Relaxed structures: amorphous Al36Hf34Zr30 oxide

A learned potential made each cell by melting and quenching, and DFT then relaxed it at 0 K.

A cell of the glass, with its volume free (Al12Hf12O64Zr11), relaxed in r2SCAN+rVV10:
99
Lattice="10.6098 0 0 0 10.6098 0 0 0 10.6098" pbc="T T T"
O 3.42 4.926 0.137
O 3.111 2.12 0.176
O 0.86 3.789 0.395
Zr 1.93 9.441 0.446
Zr 8.058 7.086 0.553
O 6.102 10.405 0.796
Hf 1.032 5.874 0.928
Al 3.871 3.484 1.029
Hf 4.31 6.794 1.007
O 5.568 2.996 1.11
O 6.185 7.68 1.148
O 3.526 8.657 1.422
O 0.877 8.001 1.543
O 9.729 10.247 1.505
Al 5.967 1.334 1.613
Hf 1.265 2.075 1.593
O 7.842 5.373 1.851
O 2.012 0.125 1.974
Al 6.282 9.173 2.107
O 2.694 6.162 2.209
O 5.053 5.296 2.268
O 8.959 7.635 2.33
Al 10.212 8.816 2.374
O 7.372 2.008 2.487
O 4.63 0.885 2.641
O 2.931 3.296 2.565
Hf 6.673 4.013 2.647
O 0.12 5.389 2.598
O 10.383 2.072 2.783
Hf 8.904 0.705 3.13
O 7.479 9.923 3.086
O 5.127 8.514 3.295
Zr 3.389 9.756 3.373
Zr 9.113 5.956 3.502
Hf 3.426 5.014 3.703
O 10.359 9.694 3.864
O 8.207 4.144 4.134
O 5.348 3.744 4.275
Hf 4.368 1.776 4.444
O 2.539 0.928 4.477
O 7.443 6.873 4.47
Al 5.867 7.604 4.597
O 2.405 8.542 4.774
O 2.047 5.807 4.932
O 4.525 6.47 4.859
O 4.758 10.392 4.866
O 8.774 1.254 5.075
O 10.001 7.091 5.144
O 0.487 3.341 5.633
O 3.301 3.261 5.586
Hf 0.455 8.916 5.56
Zr 8.968 3.2 5.724
Al 3.189 7.212 5.803
Al 8.268 7.749 5.872
O 6.512 8.539 5.998
Hf 1.704 1.823 6.113
O 5.525 1.815 6.121
O 0.414 0.284 6.159
O 9.188 9.186 6.406
Hf 5.234 3.815 6.485
Hf 0.824 5.337 6.522
Al 9.216 0.358 6.579
O 9.47 4.819 6.748
Zr 5.674 10.369 6.675
O 7.211 3.547 7.011
O 4.169 8.329 6.976
O 3.639 0.369 7.194
O 2.465 6.402 7.226
O 7.546 0.489 7.272
O 7.804 6.804 7.28
O 5.023 5.637 7.357
O 1.501 8.793 7.416
O 9.556 1.92 7.577
O 10.479 6.753 7.817
Al 3.069 9.424 7.824
O 1.796 1.899 8.139
Zr 5.978 7.323 8.083
O 4.187 3.438 8.245
O 1.309 4.435 8.322
Zr 7.633 2.155 8.533
Zr 8.909 5.614 8.572
O 5.983 9.303 8.579
Zr 3.355 5.397 8.735
Al 0.788 7.849 8.773
Zr 3.73 1.526 8.985
O 5.807 1.257 9.117
Hf 0.295 2.842 9.235
O 8.962 3.639 9.311
O 3.098 10.037 9.483
O 7.179 6.194 9.551
O 4.568 6.891 9.585
O 0.245 9.239 9.721
Al 6.869 10.2 9.816
O 8.276 0.793 9.909
O 1.923 7.05 9.91
O 8.191 8.964 10.26
O 9.832 6.263 10.379
Al 9.585 10.295 10.383
O 0.367 1.22 10.491

A cell of the glass, with its volume free (Al12Hf12O64Zr11), relaxed in r2SCAN+rVV10:
99
Lattice="10.5745 0 0 0 10.5745 0 0 0 10.5745" pbc="T T T"
Al 2.407 7.104 0.011
O 7.983 1.642 0.343
O 10.172 3.005 0.425
Zr 10.033 5.242 0.528
Zr 6.653 7.055 0.484
O 2.711 8.741 0.69
Al 3.412 4.347 1.199
O 5.918 0.128 1.325
O 2.347 0.74 1.305
O 3.151 6.115 1.31
O 5.342 8.239 1.45
O 1.849 3.521 1.644
Zr 4.256 1.232 1.656
O 4.698 3.262 1.807
O 9.774 9.034 1.773
O 8.501 4.44 1.867
O 5.98 5.619 1.909
Hf 8.873 2.356 1.965
Zr 1.003 9.865 1.998
O 10.406 1.142 2.274
O 0.054 5.894 2.409
O 7.761 7.436 2.361
Zr 3.654 7.833 2.553
Al 5.901 9.385 2.678
O 1.63 8.153 3.021
O 4.222 10.078 3.044
Hf 6.059 4.124 3.109
Al 8.672 8.762 3.053
O 7.174 2.269 3.268
Hf 8.758 5.969 3.286
Zr 1.253 2.29 3.427
O 7.464 9.973 3.388
O 3.443 1.916 3.694
O 1.303 0.064 3.875
O 9.838 2.997 3.903
O 5.362 8.007 3.985
O 1.809 4.373 4.138
Hf 1.192 6.323 4.059
O 3.22 6.621 4.068
Al 7.209 0.848 4.332
O 9.452 7.775 4.259
O 7.499 4.941 4.414
Al 3.961 0.459 4.549
O 4.813 4.569 4.598
O 9.995 5.59 5.025
O 5.642 0.685 5.086
Al 1.36 9.702 5.349
Zr 4.805 6.605 5.367
O 1.63 2.189 5.456
Zr 8.928 3.768 5.528
Hf 3.105 3.681 5.624
O 3.111 9.948 5.635
O 8.12 1.058 5.812
O 1.045 7.937 5.753
O 3.02 5.668 6.311
O 8.184 8.789 6.275
Hf 9.496 7.307 6.392
O 0.307 0.02 6.46
O 4.45 2.422 6.575
O 7.217 3.318 6.572
Hf 6.256 1.516 6.977
O 10.29 3.494 6.965
O 4.225 7.924 6.972
O 5.719 5.911 7.121
O 8.55 5.596 7.211
Al 3.704 9.701 7.301
Hf 8.995 10.328 7.265
Hf 0.99 1.836 7.371
O 2.37 3.42 7.543
Zr 2.137 7.028 7.488
O 0.329 6.267 7.63
O 2.759 0.693 7.84
O 5.164 10.527 7.866
Al 10.04 4.794 8.146
Hf 6.883 4.574 8.18
O 9.736 8.621 8.216
O 7.459 0.487 8.428
O 9.839 1.369 8.436
O 2.39 8.933 8.363
Al 4.98 6.94 8.475
Hf 3.774 2.429 8.638
O 5.806 2.87 8.663
O 8.655 3.975 9.149
O 3.289 6.572 9.136
O 5.544 8.325 9.424
O 1.628 1.828 9.478
O 0.644 4.587 9.542
O 5.995 5.795 9.586
Al 9.04 2.293 9.697
Hf 6.182 10.205 9.815
Zr 2.303 10.438 9.811
O 4.257 0.859 10.125
O 3.224 3.715 10.143
Zr 9.667 8.459 10.238
O 0.462 9.984 10.411
Al 1.404 3.22 10.484
O 8.67 6.539 10.464
O 0.648 7.026 10.537
O 7.708 8.993 10.502

A cell of the glass, with its volume free (Al12Hf12O62Zr10), relaxed in r2SCAN+rVV10:
96
Lattice="10.2641 0 0 0 10.2641 0 0 0 10.2641" pbc="T T T"
Hf 3.108 3.726 0.015
Al 9.572 4.839 0.161
Hf 1.64 9.213 0.187
O 10.089 7.962 0.251
Al 1.291 6.511 0.366
Al 6.461 4.49 0.622
O 2.839 5.647 0.64
O 8.84 0.864 0.755
O 9.473 3.33 0.916
O 4.086 8.214 0.862
O 6.708 2.745 0.976
O 1.401 0.567 1.322
O 1.677 3.008 1.282
O 7.917 7.32 1.461
O 4.207 0.86 1.608
O 10.221 5.713 1.6
O 4.24 3.36 1.743
O 5.739 5.644 1.808
O 1.615 7.837 1.797
Hf 9.748 7.77 2.404
Al 8.825 0.91 2.497
Al 9.516 4.052 2.609
Hf 2.528 1.816 2.658
Zr 5.674 1.895 2.712
Hf 3.569 8.195 2.721
Al 7.057 6.444 2.805
O 7.17 0.442 2.864
Al 4.45 4.759 2.902
O 7.981 4.879 2.96
O 9.683 9.727 3.113
O 3.492 6.313 3.316
O 9.082 2.44 3.374
O 2.606 9.763 3.589
O 2.933 3.913 3.721
O 5.24 8.873 3.715
O 5.707 3.632 3.784
O 8.129 7.577 3.826
O 1.132 1.574 4.05
O 0.297 4.466 3.99
O 3.961 1.727 4.199
O 0.533 7.454 4.221
O 6.045 6.035 4.329
Al 7.123 4.515 4.547
Hf 7.175 9.307 4.48
Zr 1.9 5.619 4.553
Zr 0.856 9.868 4.843
O 6.131 0.782 5.125
Hf 10.172 2.823 5.24
Zr 4.185 10.133 5.179
Al 3.57 3.274 5.332
O 8.287 5.549 5.572
O 3.359 8.065 5.616
O 7.558 3.204 5.74
O 3.571 5.156 5.725
O 8.712 9.07 5.821
O 9.886 0.988 5.918
Hf 9.483 7.152 5.917
O 1.836 3.296 6.007
Zr 4.941 6.654 5.962
O 2.345 0.205 6.113
O 6.255 8.35 6.11
O 0.967 6.037 6.363
Al 6.434 1.985 6.464
O 4.808 2.827 6.575
O 0.635 8.753 6.779
O 9.78 3.804 7.075
O 5.913 5.279 7.176
O 4.503 10.092 7.189
Zr 7.938 4.68 7.421
O 7.189 0.712 7.501
Zr 2.678 8.925 7.512
Zr 9.4 10.255 7.604
Hf 1.397 4.464 7.659
O 8.733 6.614 7.821
O 4.35 7.618 7.885
Al 4.998 3.84 8.122
Zr 6.08 9.129 8.053
O 6.752 3.11 8.317
O 3.299 4.717 8.341
O 9.194 1.791 8.702
O 8.142 9.126 8.749
O 1.518 2.927 9.038
O 0.608 10.228 9.066
O 4.316 2.384 9.337
O 2.181 7.544 9.288
O 3.154 9.997 9.344
O 0.514 5.428 9.356
O 6.24 7.527 9.451
Hf 7.41 1.565 9.618
O 5.173 4.787 9.747
Zr 4.274 6.731 9.739
Hf 8.216 7.39 9.69
O 5.952 0.171 9.76
O 7.918 5.166 9.913
Al 4.346 0.784 10.066
Hf 0.356 1.805 10.254

A cell of the glass, with its volume free (Al14Hf12O67Zr11), relaxed in r2SCAN+rVV10:
104
Lattice="10.812 0 0 0 10.812 0 0 0 10.812" pbc="T T T"
Hf 8.878 6.636 0.135
O 4.895 0.493 0.412
Al 6.527 1.197 0.535
O 9.131 1.77 0.463
Hf 4.109 9.343 0.612
O 1.398 0.934 0.681
Zr 1.946 2.918 0.702
O 2.758 7.771 0.757
O 2.063 5.309 0.899
O 7.177 5.85 0.914
O 4.699 5.693 1.247
O 10.763 6.789 1.206
O 7.491 10.751 1.251
O 6.798 2.677 1.443
Al 10.45 8.636 1.415
O 10.294 10.483 1.432
Zr 8.797 3.553 1.496
O 0.208 3.666 1.482
O 8.739 8.223 1.482
O 5.645 8.857 1.742
Al 3.245 6.43 1.872
Al 8.921 0.681 2.017
O 2.983 10.248 2.041
Al 1.219 10.639 2.151
O 2.923 2.609 2.43
Zr 0.555 5.323 2.624
Zr 7.309 9.096 2.661
Zr 5.936 5.894 2.918
O 0.71 8.936 2.853
O 9.488 2.096 2.953
Al 6.007 2.884 3.016
O 9.419 4.95 2.993
O 4.307 7.242 3.193
O 2.432 5.703 3.283
O 5.506 1.292 3.424
O 7.224 4.098 3.435
O 4.846 4.156 3.409
O 7.408 7.12 3.491
O 1.24 0.767 3.638
Zr 3.619 0.768 3.556
O 8.277 10.739 3.573
Hf 2.995 3.957 4.144
O 0.93 3.768 4.177
Hf 10.784 2.066 4.543
Al 8.57 4.443 4.453
O 0.297 6.601 4.583
O 9.186 8.665 4.843
O 6.485 9.101 4.828
O 3.748 9.997 4.754
Zr 0.419 8.596 4.888
Zr 4.379 8.184 4.979
O 3.399 2.172 5.078
O 5.704 6.324 5.17
O 9.12 3.056 5.371
Zr 8.13 10.41 5.543
O 8.715 5.742 5.632
Hf 7.509 7.397 5.596
O 10.021 0.406 5.746
O 3.394 4.935 5.869
O 2.563 7.662 5.902
Al 10.329 6.168 6.105
O 1.414 9.85 6.214
O 6.673 3.721 6.414
O 1.171 1.979 6.517
Al 2.953 2.087 6.751
Al 8.088 2.82 6.807
Al 0.547 0.393 6.902
Hf 5.369 5.08 6.858
O 10.486 7.741 6.922
O 7.656 1.084 6.974
O 0.425 5.058 7.075
O 4.696 8.52 7.124
O 7.972 8.953 7.104
Hf 2.252 6.071 7.184
O 6.691 6.611 7.388
O 3.341 0.575 7.561
Zr 2.89 9.313 7.631
O 4 3.122 7.724
O 9.096 3.297 8.112
O 3.944 5.831 8.133
Hf 6.288 8.288 8.495
O 0.429 10.518 8.497
Al 7.446 0.498 8.647
O 2.013 7.688 8.58
Hf 9.838 8.701 8.644
O 6.024 10.277 8.664
Hf 10.519 4.251 8.956
Al 3.767 4.222 9.138
O 1.908 4.968 9.19
Zr 4.486 1.041 9.278
O 8.909 10.564 9.26
O 10.37 6.416 9.37
O 5.47 4.643 9.518
O 8.167 7.843 9.497
O 6.545 1.671 9.62
O 3.49 9.943 9.563
O 0.514 2.552 9.72
O 5.381 7.603 10.108
O 3.491 2.742 10.178
Hf 10.567 0.744 10.251
Hf 1.398 6.763 10.332
O 0.057 8.701 10.44
O 9.243 4.6 10.624
Al 5.702 5.914 10.655

A cell of the glass, with its volume free (Al12Hf12O64Zr11), relaxed in r2SCAN+rVV10:
99
Lattice="10.5622 0 0 0 10.5622 0 0 0 10.5622" pbc="T T T"
O 5.665 5.784 0.145
O 0.768 5.542 0.21
O 8.425 6.448 0.214
O 7.45 2.928 0.376
O 4.808 3.265 0.45
O 9.859 1.575 0.501
O 10.42 9.297 0.454
Hf 3.086 2.211 0.803
Al 6.319 9.906 0.766
O 2.192 0.149 0.881
Al 2.293 5.899 1.107
O 8.059 9.675 1.057
O 3.345 7.332 1.178
O 9.584 3.879 1.381
Al 5.046 4.764 1.514
Hf 9.698 5.89 1.538
O 6.078 0.964 1.644
O 3.203 4.431 1.807
Al 7.01 2.391 2.025
Al 9.457 9.362 2.123
O 5.462 9.224 2.211
O 1.595 2.377 2.315
Zr 10.131 2.208 2.439
O 3.728 1.353 2.579
O 6.157 3.794 2.619
O 1.266 5.849 2.696
O 9.909 7.692 2.69
O 10.467 0.162 2.811
O 5.073 6.028 2.918
Zr 2.046 0.087 3.011
Al 5.097 0.306 3.023
Zr 4.166 7.903 2.964
O 8.25 1.837 3.214
O 8.329 5.769 3.182
O 1.995 8.499 3.257
Hf 2.189 4.063 3.544
O 8.271 9.307 3.685
Al 8.451 7.483 3.943
O 3.839 9.928 3.932
O 0.333 3.427 4.11
Zr 6.578 5.1 4.174
O 6.072 0.83 4.414
Hf 0.937 7.198 4.356
Hf 8.116 0.433 4.833
O 3.666 3.535 4.76
O 6.919 7.05 4.792
O 4.074 7.765 5.037
O 1.476 0.049 5.055
O 1.88 5.476 5.122
O 9.677 7.297 5.254
O 6.921 3.512 5.53
O 9.576 1.818 5.794
Al 0.159 3.194 5.802
O 5.24 5.423 5.801
Hf 5.402 2.041 5.944
Hf 3.162 9.544 5.866
O 3.72 0.996 6.039
O 9.427 9.894 6.1
O 1.67 8.067 6.158
Hf 3.434 4.89 6.367
Zr 5.551 7.361 6.375
O 6.982 8.872 6.533
O 7.267 1.191 6.587
O 9.667 4.31 6.584
Hf 0.403 0.456 6.713
O 1.304 2.364 6.866
Hf 8.903 8.173 7.087
Hf 8.174 3.005 7.191
O 4.545 9.061 7.287
O 4.093 3.363 7.431
O 3.539 6.56 7.546
O 8.251 6.275 7.636
Al 1.751 7.133 7.738
O 2.201 10.425 7.751
O 5.3 1.222 7.883
O 1.291 5.251 7.902
Al 9.947 5.531 7.887
Zr 3.091 1.699 8.013
O 10.514 7.285 8.007
Zr 6.182 9.835 8.236
O 5.95 6.922 8.42
O 6.711 3.781 8.453
O 10.548 10.387 8.648
O 8.142 9.143 8.712
O 8.803 1.916 8.781
O 9.232 4.444 9.158
O 2.327 8.009 9.232
Hf 7.27 5.655 9.367
Al 1.679 4.627 9.503
Zr 4.297 7.107 9.649
Zr 5.897 2.289 9.658
O 1.958 2.902 9.692
O 3.959 1.219 9.837
Zr 8.959 0.012 9.938
O 6.841 0.461 9.862
Zr 1.451 9.665 9.896
O 3.118 5.464 10.026
O 5.394 8.969 10.038
Al 9.122 3.034 10.275
